Relaxed crystal structures

Na(H2S)(SeH) (C2/m), relaxed in r2SCAN+rVV10:
{"group": "C2/m", "cell": {"a": 10.85, "b": 11.035, "c": 4.934, "beta": 111.42}, "sites": [["Na", "4g", 0, 0.1654, 0], ["H", "4i", 0.2458, 0, 0.9167], ["H", "8j", 0.1009, 0.3676, 0.5985], ["Se", "4i", 0.2212, 0, 0.1903], ["S", "4h", 0, 0.2833, 0.5]]}

NaOH·H2O (C2/m), relaxed in r2SCAN+rVV10:
{"group": "C2/m", "cell": {"a": 7.405, "b": 9.525, "c": 3.373, "beta": 114.25}, "sites": [["Na", "4g", 0, 0.1614, 0], ["H", "4i", 0.2647, 0, 0.7496], ["H", "8j", 0.1049, 0.3895, 0.6994], ["O", "4i", 0.2276, 0, -0.0079], ["O", "4h", 0, 0.3242, 0.5]]}

C10H8 (P21/c), relaxed in r2SCAN+rVV10:
{"group": "P2_1/a", "cell": {"a": 7.959, "b": 5.878, "c": 8.541, "beta": 124.76}, "sites": [["C", "4e", 0.0814, 0.0207, 0.3315], ["C", "4e", 0.1113, 0.1671, 0.2242], ["C", "4e", 0.0475, 0.1079, 0.0375], ["C", "4e", 0.0749, 0.2557, -0.0768], ["C", "4e", 0.0126, 0.1927, -0.2573], ["H", "4e", 0.1301, 0.0703, 0.4739], ["H", "4e", 0.1829, 0.3314, 0.2801], ["H", "4e", 0.147, 0.4193, -0.019], ["H", "4e", 0.0362, 0.3075, -0.3427]]}

C10H8 (I-42m), relaxed in r2SCAN+rVV10:
{"group": "I-42m", "cell": {"a": 12.252, "c": 3.641}, "sites": [["C", "2a", 0, 0, 0], ["C", "8i", 0.073, 0.073, 0.2519], ["C", "8g", 0.1462, 0, 0.5], ["C", "8i", 0.1436, 0.1436, -0.0063], ["C", "16j", 0.217, 0.0712, 0.7562], ["C", "8f", 0.2893, 0, 0], ["H", "8i", 0.1967, 0.1967, 0.1562], ["H", "16j", 0.2691, 0.125, 0.5928], ["H", "16j", 0.3433, 0.0511, 0.1667]]}

C10H8 (P21/m), relaxed in r2SCAN+rVV10:
{"group": "P2_1/m", "cell": {"a": 6.352, "b": 2.528, "c": 14.013, "beta": 92.21}, "sites": [["C", "2e", 0.204, 0.25, 0.0091], ["C", "2e", -0.166, 0.25, 0.051], ["C", "2e", 0.0603, 0.25, 0.0957], ["C", "2e", 0.0993, 0.75, 0.1578], ["C", "2e", 0.3272, 0.75, 0.2018], ["C", "2e", -0.0465, 0.75, 0.2441], ["C", "2e", 0.3645, 0.25, 0.2618], ["C", "2e", -0.0083, 0.25, 0.3041], ["C", "2e", 0.2184, 0.25, 0.3468], ["C", "2e", 0.2573, 0.75, 0.4062], ["H", "2e", 0.3697, 0.25, 0.0337], ["H", "2e", -0.2803, 0.25, 0.1075], ["H", "2e", 0.4402, 0.75, 0.1447], ["H", "2e", -0.2116, 0.75, 0.2188], ["H", "2e", 0.5286, 0.25, 0.2903], ["H", "2e", -0.1182, 0.25, 0.3632], ["H", "2e", 0.4206, 0.75, 0.4351], ["H", "2e", 0.1546, 0.75, 0.4676]]}

C10H8 (Pm), relaxed in r2SCAN+rVV10:
{"group": "Pm", "cell": {"a": 9.049, "b": 5.048, "c": 6.693, "beta": 93.36}, "sites": [["C", "1a", -0.0001, 0, 0.1167], ["C", "1b", 0, 0.5, 0.1168], ["C", "1a", 0.0084, 0, -0.1144], ["C", "1b", 0.0085, 0.5, -0.1141], ["C", "2c", 0.0771, 0.2497, 0.2013], ["C", "2c", -0.0691, 0.2502, -0.1984], ["C", "1a", 0.1723, 0, -0.1632], ["C", "1b", 0.1725, 0.5, -0.1624], ["C", "1a", -0.164, 0, 0.1654], ["C", "1b", -0.164, 0.5, 0.1656], ["C", "2c", 0.2479, 0.2494, -0.0777], ["C", "2c", -0.2394, 0.25, 0.0801], ["C", "2c", 0.2425, 0.2501, 0.1535], ["C", "2c", -0.2335, 0.25, -0.1499], ["C", "1a", 0.3132, 0, 0.2376], ["C", "1b", 0.3162, 0.5, 0.2382], ["C", "1a", -0.3076, 0, -0.2356], ["C", "1b", -0.3083, 0.5, -0.2354], ["C", "1a", 0.4252, 0, 0.3767], ["H", "1a", 0.179, 0, -0.3269], ["H", "1b", 0.1784, 0.5, -0.3262], ["H", "1a", -0.1696, 0, 0.3294], ["H", "1b", -0.1694, 0.5, 0.3296], ["H", "2c", 0.3647, 0.2492, -0.115], ["H", "2c", -0.3562, 0.2487, 0.1174], ["H", "2c", 0.071, 0.2497, 0.3653], ["H", "2c", -0.0629, 0.2503, -0.3625], ["H", "1b", 0.4335, 0.5, 0.2053], ["H", "1b", 0.3118, 0.5, 0.4016], ["H", "1a", -0.4253, 0, -0.2038], ["H", "1b", -0.4258, 0.5, -0.2014], ["H", "1a", -0.3026, 0, -0.3991], ["H", "1b", -0.305, 0.5, -0.3995], ["H", "2c", 0.4733, 0.1817, 0.4369]]}

C10H8 (Cm), relaxed in rev-vdW-DF2:
{"group": "Cm", "cell": {"a": 25.175, "b": 7.052, "c": 4.297, "beta": 95.59}, "sites": [["C", "2a", 0, 0, 0.166], ["C", "2a", 0, 0, -0.1689], ["C", "2a", 0.049, 0, 0.3604], ["C", "2a", 0.0491, 0, -0.3075], ["C", "2a", -0.049, 0, -0.3635], ["C", "2a", -0.049, 0, 0.3044], ["C", "2a", 0.0985, 0, 0.2214], ["C", "2a", 0.0985, 0, -0.1118], ["C", "2a", -0.0985, 0, -0.2243], ["C", "2a", -0.0985, 0, 0.1089], ["C", "2a", 0.1476, 0, 0.4145], ["C", "2a", 0.1476, 0, -0.2491], ["C", "2a", -0.1476, 0, -0.4177], ["C", "2a", -0.1476, 0, 0.246], ["C", "2a", 0.1956, 0, 0.2701], ["C", "2a", 0.1957, 0, -0.0498], ["C", "2a", -0.1956, 0, -0.273], ["C", "2a", -0.1957, 0, 0.0469], ["C", "2a", 0.4994, 0, 0.3394], ["C", "2a", 0.5503, 0, 0.1741], ["C", "2a", 0.4484, 0, 0.1167], ["C", "2a", 0.6009, 0, 0.4006], ["C", "2a", 0.3978, 0, 0.286], ["C", "2a", 0.6522, 0, 0.2388], ["C", "2a", 0.3465, 0, 0.0661], ["H", "2a", 0.234, 0, 0.412], ["H", "2a", 0.2341, 0, -0.1469], ["H", "2a", -0.2339, 0, -0.4146], ["H", "2a", -0.2342, 0, 0.1435], ["H", "4b", 0.4994, 0.125, 0.4954], ["H", "4b", 0.5505, 0.1251, 0.0184], ["H", "4b", 0.4481, 0.1251, -0.0393], ["H", "4b", 0.6005, 0.1249, 0.556], ["H", "4b", 0.3983, 0.1249, 0.4419], ["H", "4b", 0.6548, 0.1263, 0.0898], ["H", "4b", 0.3439, 0.1263, -0.086], ["H", "2a", 0.6873, 0, 0.4137], ["H", "2a", 0.3112, 0, 0.1998]]}

C10H8 (P1), relaxed in r2SCAN+rVV10:
{"group": "P1", "cell": {"a": 12.487, "b": 7.026, "c": 4.279, "alpha": 90.21, "beta": 95.84, "gamma": 79.03}, "sites": [["C", "1a", 0, 0, 0.167], ["C", "1a", 0, 0.0001, -0.168], ["C", "1a", 0.1003, -0.034, 0.363], ["C", "1a", 0.1003, -0.0339, -0.3049], ["C", "1a", -0.1004, 0.0339, -0.3641], ["C", "1a", -0.1003, 0.0338, 0.3037], ["C", "1a", 0.2016, -0.0693, 0.2256], ["C", "1a", 0.2016, -0.0693, -0.1076], ["C", "1a", -0.2016, 0.0686, -0.2266], ["C", "1a", -0.2016, 0.0685, 0.1066], ["C", "1a", 0.3021, -0.106, 0.4203], ["C", "1a", 0.302, -0.1061, -0.2432], ["C", "1a", -0.3021, 0.1038, -0.4215], ["C", "1a", -0.3021, 0.1042, 0.242], ["C", "1a", 0.4003, -0.1433, 0.2774], ["C", "1a", 0.4002, -0.1438, -0.0426], ["C", "1a", -0.4004, 0.1387, -0.2785], ["C", "1a", -0.4003, 0.14, 0.0415], ["C", "1a", 0.0005, 0.4995, 0.3438], ["C", "1a", 0.1048, 0.4639, 0.1796], ["C", "1a", -0.1039, 0.5344, 0.1186], ["C", "1a", 0.2086, 0.4337, 0.4074], ["C", "1a", -0.2075, 0.5663, 0.2857], ["C", "1a", 0.3131, 0.4002, 0.2442], ["C", "1a", -0.3122, 0.5998, 0.0614], ["H", "1a", 0.4785, -0.1737, 0.4194], ["H", "1a", 0.4784, -0.1746, -0.1381], ["H", "1a", -0.4786, 0.166, -0.4205], ["H", "1a", -0.4785, 0.1695, 0.1371], ["H", "1a", 0.0006, 0.6242, 0.4989], ["H", "1a", 0.0005, 0.3755, 0.4989], ["H", "1a", 0.1058, 0.3376, 0.0276], ["H", "1a", 0.1043, 0.5868, 0.0218], ["H", "1a", -0.1037, 0.4108, -0.0388], ["H", "1a", -0.1048, 0.6599, -0.0343], ["H", "1a", 0.2064, 0.5605, 0.5581], ["H", "1a", 0.2093, 0.311, 0.5657], ["H", "1a", -0.2078, 0.6897, 0.4433], ["H", "1a", -0.2056, 0.4404, 0.438], ["H", "1a", 0.3225, 0.2643, 0.1153], ["H", "1a", 0.3125, 0.517, 0.0757], ["H", "1a", -0.3129, 0.4806, -0.1032], ["H", "1a", -0.3202, 0.7334, -0.0768], ["H", "1a", 0.3854, 0.395, 0.4138], ["H", "1a", -0.3847, 0.6104, 0.1887]]}
